Relaxed crystal structures

SnWO4 (Cc), relaxed in r2SCAN:
{"group": "Cc", "cell": {"a": 12.195, "b": 4.97, "c": 5.606, "beta": 103.13}, "sites": [["Sn", "4a", 0, 0.2178, 0.75], ["W", "4a", 0.2581, 0.2475, 0.5185], ["O", "4a", 0.2169, 0.5135, 0.6961], ["O", "4a", 0.3097, 1.0121, 0.7657], ["O", "4a", 0.1182, 0.0982, 0.4179], ["O", "4a", 0.4072, 0.4013, 0.5247]]}

SnWO4 (Ama2), relaxed in r2SCAN:
{"group": "Ama2", "cell": {"a": 5.595, "b": 14.404, "c": 4.101}, "sites": [["Sn", "4b", 0.25, 0.183, 0], ["W", "4b", 0.25, 0.4113, 0.0203], ["O", "4a", 0, 0, 0.5984], ["O", "4b", 0.25, 0.4128, 0.5919], ["O", "8c", 0.0236, 0.3154, 0.0834]]}

SnWO4 (Cc), relaxed in r2SCAN:
{"group": "Cc", "cell": {"a": 8.009, "b": 13.035, "c": 5.135, "beta": 134.13}, "sites": [["Sn", "4a", 0.028, 0.6223, 0.223], ["W", "4a", -0.0339, 0.1409, 0.2194], ["O", "4a", 0.2106, 0.072, 0.3985], ["O", "4a", 0.7853, 0.0604, 0.2276], ["O", "4a", 0.0851, 0.2489, 0.5222], ["O", "4a", 0.819, 0.1819, 0.7661]]}

SnWO4 (Pc), relaxed in r2SCAN:
{"group": "Pc", "cell": {"a": 5.048, "b": 7.528, "c": 5.046, "beta": 83.6}, "sites": [["Sn", "2a", 0.47, 0.7202, 0.2], ["W", "2a", -0.0234, 0.1397, 0.2311], ["O", "2a", 0.1771, 0.9054, 0.3925], ["O", "2a", 0.7598, 0.9299, 0.0578], ["O", "2a", 0.2266, 0.2653, 0.3707], ["O", "2a", 0.7632, 0.3072, 0.1543]]}

SnWO4 (Cc), relaxed in r2SCAN:
{"group": "Cc", "cell": {"a": 9.725, "b": 11.404, "c": 4.881, "beta": 134.14}, "sites": [["Sn", "4a", 0.202, 0.6306, 0.519], ["W", "4a", 1.0924, 0.0936, 0.509], ["O", "4a", 0.2278, 0.9567, 0.8995], ["O", "4a", 0.9235, 0.9456, 1.0823], ["O", "4a", 0.2374, 0.2055, 0.859], ["O", "4a", 0.9168, 0.1845, 1.0951]]}

Sn3WO6 (R3), relaxed in PBE:
{"group": "R3", "cell": {"a": 7.96, "c": 9.982}, "sites": [["Sn", "9b", 0.3005, 0.4001, 0.312], ["W", "3a", 0, 0, 0.009], ["O", "9b", 0.1867, 0.2272, 0.1226], ["O", "9b", 0.8638, 0.7757, 0.9015]]}

SnMoO4 (Cc), relaxed in r2SCAN:
{"group": "Cc", "cell": {"a": 12.046, "b": 4.992, "c": 5.7, "beta": 102.93}, "sites": [["Sn", "4a", 0, 0.2152, 0.75], ["Mo", "4a", 0.2602, 0.2458, 0.5344], ["O", "4a", 0.2164, 0.5066, 0.6994], ["O", "4a", 0.3148, 0.0115, 0.7661], ["O", "4a", 0.1212, 0.0966, 0.4201], ["O", "4a", 0.4086, 0.4049, 0.5219]]}

PbSnO3 (R3c), relaxed in PBE:
{"group": "R3c", "cell": {"a": 5.856, "c": 14.327}, "sites": [["Pb", "6a", 0, 0, 0], ["Sn", "6a", 0, 0, 0.2339], ["O", "18b", 0.4512, 0.0151, 0.9728]]}
